Relaxed point defects in Li3Ga2N3 (P3m1)

Each is one defect in a periodic cell, named by the atoms that it adds and removes. Nearby atoms may have rearranged, and its site needn't be the most stable one. Unless it was free, the lattice is the bulk crystal's, which may come from another functional.

Ga in place of one N atom (Ga25Li36N35, charge -3, atomic moments summing to 0.7 μB), loosely relaxed in r2SCAN:
96
Lattice="6.6134 0 -8.1393 -3.3067 5.7273 -8.1393 3.3067 5.7273 8.1393" pbc="T T T"
N 3.343 5.698 -16.144
Li 3.342 5.726 -14.144
Li 3.309 4.073 -11.66
Li 1.913 6.505 -11.621
Li 4.806 6.55 -11.612
N 1.624 4.677 -10.896
N 4.982 4.747 -10.928
N 3.373 7.654 -10.809
Ga 0.068 5.65 -10.169
Ga 5.009 2.928 -10.132
Ga 4.944 8.625 -10.142
Li 3.335 5.702 -9.927
N 4.613 2.685 -8.27
N 0.081 5.625 -8.194
N 1.756 8.554 -8.175
N 4.973 8.64 -8.179
Ga 6.403 3.967 -7.953
N 3.278 5.71 -7.971
Ga -1.577 6.575 -7.654
Ga 4.978 0.887 -7.645
Ga 0.008 3.773 -7.595
Ga 3.204 3.817 -7.59
Ga 1.655 6.669 -7.584
Ga 4.866 6.739 -7.598
Ga 3.33 9.544 -7.603
Ga 6.632 9.547 -7.599
Li 4.826 2.805 -6.294
Li 6.556 5.857 -6.267
Li 0.048 5.625 -6.062
Li 1.754 8.62 -6.078
Li 4.912 8.652 -6.082
Li 1.568 2.841 -6.031
Li 3.303 5.697 -5.955
N -0.004 3.787 -5.664
Ga 6.618 3.811 -5.693
N 3.327 9.552 -5.666
N 4.921 0.921 -5.62
N -1.533 6.655 -5.573
N 1.602 6.712 -5.551
N 6.622 9.473 -5.563
N 3.215 3.699 -5.537
N 4.962 6.774 -5.545
Li -1.593 4.74 -4.89
Li 3.305 7.7 -4.879
Li 4.921 10.468 -4.908
Li 6.665 1.778 -4.792
Ga 3.37 1.857 -4.826
Li 1.617 4.714 -4.843
Ga 6.582 7.623 -4.816
Ga -0.005 7.669 -4.848
Li 4.769 4.729 -4.719
Li -0.003 3.797 -3.7
Li 3.324 9.546 -3.695
Li 6.607 3.793 -3.466
Li 4.714 6.533 -3.47
Li 1.848 6.561 -3.495
Li 0.047 9.808 -3.468
Li 1.518 0.982 -3.353
Li 8.428 6.578 -3.439
Li 3.157 3.84 -3.287
N 3.533 1.752 -2.877
N -0.061 1.965 -2.756
N 1.561 4.78 -2.758
N 6.548 7.589 -2.813
N 0.011 7.705 -2.82
N 3.288 7.707 -2.753
N 8.219 4.756 -2.666
N 1.753 10.489 -2.733
N 4.963 4.694 -2.638
Ga 5.029 2.803 -2
Ga -0.026 5.63 -1.993
Ga 6.574 5.642 -1.992
Ga 4.892 8.595 -2.03
Ga 1.731 8.65 -2.024
Li 3.271 5.704 -1.796
Ga 1.103 3.161 -1.63
N 2.2 2.543 -0.2
N -0.051 6.111 -0.125
N 4.909 8.538 -0.063
N 1.659 8.611 -0.059
N 6.589 5.698 -0.041
N 3.308 5.732 0.158
Ga 3.415 3.826 0.491
Ga 1.678 6.702 0.529
Ga 4.952 6.663 0.553
Li 1.787 2.798 1.75
Li 6.611 5.646 2.029
Li 1.707 8.621 2.073
Li 3.313 5.71 2.162
N 3.397 3.759 2.57
N 1.591 6.748 2.585
N 5.034 6.695 2.589
Li 5.034 4.781 3.281
Li 3.294 7.652 3.293
Li 1.78 4.807 3.353
Li 3.311 5.75 6.331

Ga in place of one Li atom (Ga25Li35N36, charge +2), loosely relaxed in r2SCAN:
96
Lattice="6.6134 0 -8.1393 -3.3067 5.7273 -8.1393 3.3067 5.7273 8.1393" pbc="T T T"
N 3.306 5.725 -16.089
Li 3.307 5.728 -14.08
Li 3.304 3.957 -11.713
Li 1.774 6.614 -11.712
Li 4.842 6.609 -11.712
N 1.701 4.803 -10.775
N 4.912 4.801 -10.774
N 3.307 7.578 -10.776
Ga 5.001 2.853 -10.12
Ga -0.03 5.698 -10.12
Ga 4.948 8.632 -10.119
Ga 3.307 5.727 -9.988
N 4.936 2.85 -8.175
N 0.003 5.759 -8.175
N 4.983 8.576 -8.175
N 3.31 5.726 -8.067
Ga 4.97 0.936 -7.579
Ga -0.015 3.827 -7.601
Ga 3.298 3.79 -7.559
Ga 6.618 3.803 -7.6
Ga -1.676 6.682 -7.578
Ga 1.636 6.704 -7.557
Ga 4.99 6.69 -7.558
Ga 3.318 9.557 -7.6
Ga 6.626 9.563 -7.579
Li 1.56 2.901 -6.081
Li 5.017 2.891 -6.08
Li 6.628 5.629 -6.08
Li -0.004 5.666 -6.08
Li 4.908 8.626 -6.079
Li 1.733 8.653 -6.081
Li 3.307 5.727 -5.941
N -0.023 3.831 -5.674
N 6.615 3.794 -5.673
N 3.328 9.561 -5.674
N 3.293 3.765 -5.565
N 1.615 6.721 -5.565
N 5.014 6.697 -5.565
N 4.886 1 -5.546
N -1.577 6.725 -5.546
N 6.613 9.46 -5.546
Li 6.619 1.95 -4.924
Li -1.621 4.749 -4.928
Li 1.577 4.745 -4.891
Li 5.023 4.722 -4.89
Li 3.321 7.717 -4.891
Li 4.922 10.485 -4.927
Ga 3.275 1.926 -4.842
Ga 6.616 7.601 -4.842
Ga 0.031 7.657 -4.841
Li -0.033 3.834 -3.686
Li 6.616 3.783 -3.686
Li 3.334 9.566 -3.686
Li 1.398 0.833 -3.497
Li 3.286 4.096 -3.502
Li 4.727 6.523 -3.501
Li 1.906 6.559 -3.502
Li 0.023 9.825 -3.496
N 3.303 1.919 -2.778
N 1.549 4.746 -2.75
N 0.009 7.636 -2.777
N 6.607 7.627 -2.779
N 3.334 7.74 -2.752
N -0.031 2.014 -2.741
N 5.034 4.696 -2.75
N 8.193 4.693 -2.739
N 1.759 10.476 -2.739
Ga 1.559 2.921 -2.002
Ga 4.975 2.913 -1.98
Ga 6.61 5.617 -2.002
Ga 0.034 5.691 -1.98
Ga 1.75 8.644 -2.003
Ga 4.91 8.58 -1.982
Li 3.306 5.727 -1.759
N 1.673 2.854 -0.046
N 4.947 2.857 -0.035
N -0.001 5.738 -0.035
N 6.611 5.746 -0.047
N 1.64 8.578 -0.047
N 4.969 8.584 -0.036
N 3.306 5.73 0.18
Ga 3.303 3.849 0.565
Ga 1.675 6.671 0.566
Ga 4.939 6.667 0.565
Li 1.609 2.899 2.055
Li 6.605 5.672 2.054
Li 1.707 8.612 2.055
Li 3.307 5.727 2.217
N 3.322 3.753 2.595
N 1.59 6.703 2.595
N 5.01 6.728 2.594
Li 1.6 4.719 3.255
Li 5.034 4.754 3.255
Li 3.287 7.711 3.255
Li 1.886 6.52 4.644
Li 3.308 5.727 6.386

One Li vacancy (Ga64Li95N96, charge -1), relaxed in r2SCAN:
255
Lattice="-6.6134 -11.4547 0 -13.2267 0 0 0 0 -16.2786" pbc="T T T"
N -13.233 -11.448 -16.104
N -6.628 -11.439 -16.078
N -9.903 -5.734 -16.07
N -3.324 -5.717 -16.078
Ga -13.234 -7.627 -15.751
Ga -9.928 -1.901 -15.751
Ga -18.208 -10.506 -15.722
Ga -14.869 -10.503 -15.723
Ga -11.592 -10.511 -15.722
Ga -8.251 -10.447 -15.672
Ga -16.536 -7.61 -15.721
Ga -9.933 -7.633 -15.702
Ga -6.611 -7.634 -15.733
Ga -14.904 -4.778 -15.712
Ga -11.529 -4.795 -15.678
Ga -8.273 -4.758 -15.702
Ga -4.995 -4.808 -15.673
Ga -13.231 -1.88 -15.711
Ga -6.609 -1.883 -15.722
Ga -3.309 -1.904 -15.744
Li -14.83 -8.559 -14.229
Li -11.674 -8.582 -14.234
Li -4.977 -8.578 -14.247
Li -13.231 -5.788 -14.219
Li -11.519 -2.824 -14.219
Li -8.322 -2.776 -14.234
Li -4.904 -2.828 -14.223
Li -1.712 -2.826 -14.216
Li -9.92 -0.054 -14.228
Li -3.307 -0.061 -14.223
Li -13.231 -11.448 -14.07
Li -6.617 -11.438 -14.052
Li -3.319 -5.726 -14.052
Li -8.228 -8.349 -14.034
Li -6.799 -5.876 -14.034
Li -9.733 -5.831 -13.98
N -6.53 -7.682 -13.851
N -13.247 -7.634 -13.831
N -9.929 -1.888 -13.831
N -3.307 -1.906 -13.821
N -18.114 -10.47 -13.685
N -14.942 -10.461 -13.689
N -11.531 -10.481 -13.687
N -8.337 -10.437 -13.667
N -16.521 -7.709 -13.685
N -10.019 -7.749 -13.707
N -14.823 -4.731 -13.68
N -11.631 -4.736 -13.674
N -5.048 -4.739 -13.667
N -8.216 -4.626 -13.707
N -13.232 -1.975 -13.68
N -6.606 -1.951 -13.687
Li -11.632 -6.723 -13.053
Li -9.91 -3.743 -13.052
Li -13.241 -9.476 -13.022
Ga -9.95 -9.545 -12.965
Li -6.587 -9.456 -13.028
Li -14.826 -6.716 -13.028
Li -5.022 -6.746 -13.028
Ga -13.224 -3.816 -12.951
Ga -6.626 -3.787 -12.964
Li -3.316 -3.747 -13.02
Li -11.514 -0.98 -13.028
Li -8.331 -0.973 -13.022
Li -4.905 -0.983 -13.03
Li -1.717 -0.978 -13.02
Ga -16.53 -9.544 -12.95
Li -6.84 -7.502 -11.942
Li -13.221 -7.629 -11.834
Li -9.921 -1.913 -11.834
Li -3.312 -1.903 -11.825
Li -9.792 -7.292 -11.743
Li -8.496 -5.051 -11.743
Li -18.43 -10.628 -11.625
Li -14.64 -10.635 -11.625
Li -11.816 -10.636 -11.627
Li -8.046 -10.61 -11.634
Li -16.54 -7.353 -11.624
Li -15.119 -4.905 -11.627
Li -11.314 -4.919 -11.646
Li -4.752 -4.903 -11.634
Li -13.228 -1.628 -11.626
Li -6.613 -1.623 -11.627
N -9.928 -9.554 -10.912
N -16.541 -9.539 -10.917
N -13.224 -9.461 -10.879
N -6.64 -9.462 -10.881
N -14.814 -6.713 -10.877
N -11.626 -6.713 -10.896
N -5.043 -6.697 -10.883
N -13.233 -3.813 -10.912
N -9.916 -3.752 -10.895
N -6.608 -3.805 -10.911
N -3.312 -3.737 -10.876
N -11.511 -0.992 -10.876
N -8.335 -0.994 -10.88
N -4.897 -0.988 -10.872
N -1.723 -0.986 -10.877
N -8.233 -6.698 -10.719
Ga -14.812 -8.546 -10.159
Ga -11.613 -8.535 -10.178
Ga -5.079 -8.519 -10.188
Ga -13.214 -5.803 -10.163
Ga -8.331 -2.852 -10.178
Ga -11.498 -2.832 -10.163
Ga -4.899 -2.821 -10.155
Ga -1.725 -2.819 -10.155
Ga -9.922 -0.077 -10.16
Ga -3.31 -0.068 -10.156
Ga -8.207 -8.542 -10.126
Ga -6.623 -5.799 -10.126
Li -13.228 -11.45 -9.905
Li -6.629 -11.447 -9.909
Li -9.904 -5.734 -9.898
Li -3.319 -5.713 -9.909
N -16.536 -11.43 -8.19
N -9.921 -11.434 -8.184
N -18.18 -8.591 -8.2
N -14.899 -8.595 -8.189
N -11.555 -8.595 -8.194
N -8.286 -8.611 -8.159
N -13.225 -5.704 -8.189
N -6.604 -5.695 -8.159
N -14.866 -2.869 -8.185
N -11.59 -2.872 -8.189
N -8.251 -2.872 -8.194
N -4.975 -2.868 -8.182
N -13.228 -11.451 -7.952
N -6.617 -11.452 -7.951
N -3.308 -5.72 -7.951
N -9.923 -5.722 -7.935
Ga -18.206 -10.498 -7.592
Ga -14.868 -10.503 -7.586
Ga -11.588 -10.502 -7.586
Ga -8.255 -10.509 -7.571
Ga -16.541 -7.615 -7.591
Ga -13.224 -7.633 -7.617
Ga -9.92 -7.616 -7.579
Ga -6.618 -7.63 -7.606
Ga -14.894 -4.779 -7.584
Ga -11.558 -4.778 -7.579
Ga -8.282 -4.778 -7.58
Ga -4.944 -4.773 -7.57
Ga -13.225 -1.889 -7.583
Ga -9.918 -1.907 -7.617
Ga -6.616 -1.89 -7.586
Ga -3.309 -1.903 -7.608
Li -14.827 -8.551 -6.091
Li -11.63 -8.554 -6.085
Li -8.212 -8.557 -6.079
Li -5.02 -8.552 -6.087
Li -13.227 -5.788 -6.085
Li -6.613 -5.786 -6.079
Li -11.517 -2.827 -6.085
Li -8.325 -2.828 -6.086
Li -4.906 -2.824 -6.081
Li -1.711 -2.827 -6.084
Li -9.924 -0.06 -6.091
Li -3.311 -0.061 -6.081
Li -13.227 -11.45 -5.927
Li -6.612 -11.451 -5.923
Li -9.92 -5.723 -5.916
Li -3.306 -5.723 -5.922
N -13.229 -7.632 -5.69
N -6.615 -7.632 -5.681
N -9.922 -1.904 -5.69
N -3.309 -1.905 -5.683
N -18.127 -10.459 -5.55
N -14.946 -10.459 -5.552
N -16.537 -7.704 -5.55
N -11.514 -10.46 -5.547
N -8.332 -10.465 -5.536
N -9.924 -7.705 -5.54
N -14.819 -4.733 -5.545
N -11.639 -4.732 -5.541
N -8.206 -4.73 -5.54
N -5.021 -4.729 -5.536
N -13.228 -1.978 -5.544
N -6.616 -1.976 -5.547
Li -13.23 -9.471 -4.89
Li -6.616 -9.472 -4.883
Li -14.822 -6.712 -4.888
Li -11.637 -6.713 -4.885
Li -8.209 -6.712 -4.883
Li -5.022 -6.712 -4.883
Li -9.922 -3.743 -4.884
Li -3.308 -3.743 -4.881
Li -11.515 -0.985 -4.888
Li -8.33 -0.985 -4.89
Li -4.902 -0.985 -4.884
Li -1.716 -0.986 -4.881
Ga -16.537 -9.54 -4.821
Ga -9.924 -9.542 -4.812
Ga -13.228 -3.814 -4.812
Ga -6.616 -3.812 -4.813
Li -13.229 -7.63 -3.687
Li -6.617 -7.631 -3.685
Li -9.925 -1.905 -3.687
Li -3.311 -1.903 -3.678
Li -18.427 -10.632 -3.486
Li -14.647 -10.631 -3.495
Li -11.808 -10.633 -3.486
Li -8.033 -10.631 -3.482
Li -16.536 -7.355 -3.486
Li -9.922 -7.357 -3.484
Li -15.118 -4.905 -3.481
Li -11.334 -4.907 -3.481
Li -8.505 -4.904 -3.484
Li -4.726 -4.904 -3.482
Li -13.228 -1.629 -3.481
Li -6.612 -1.632 -3.486
N -16.537 -9.542 -2.785
N -9.928 -9.543 -2.777
N -13.232 -3.814 -2.773
N -6.618 -3.811 -2.777
N -8.336 -0.985 -2.751
N -13.232 -9.466 -2.75
N -6.618 -9.464 -2.741
N -14.816 -6.714 -2.736
N -11.644 -6.716 -2.739
N -8.204 -6.715 -2.747
N -5.03 -6.714 -2.742
N -9.923 -3.736 -2.737
N -3.31 -3.737 -2.734
N -11.511 -0.989 -2.736
N -4.895 -0.989 -2.73
N -1.723 -0.988 -2.735
Ga -14.815 -8.548 -2.015
Ga -11.647 -8.55 -2.013
Ga -8.2 -8.542 -2.005
Ga -5.032 -8.546 -2.012
Ga -13.226 -5.8 -2.002
Ga -6.619 -5.805 -2.005
Ga -11.507 -2.822 -2.001
Ga -8.337 -2.815 -2.013
Ga -4.895 -2.824 -1.997
Ga -1.724 -2.82 -2.005
Ga -9.921 -0.073 -2.016
Ga -3.306 -0.071 -1.998
Li -13.233 -11.448 -1.772
Li -6.627 -11.443 -1.752
Li -3.321 -5.717 -1.752
Li -9.913 -5.728 -1.745
N -16.538 -11.428 -0.054
N -18.161 -8.603 -0.061
N -14.902 -8.595 -0.053
N -11.573 -8.604 -0.057
N -8.289 -8.582 -0.051
N -6.63 -5.707 -0.052
N -8.252 -2.852 -0.056
N -9.915 -11.423 -0.035
N -13.225 -5.698 -0.039
N -14.866 -2.868 -0.042
N -11.595 -2.875 -0.038
N -4.981 -2.879 -0.034
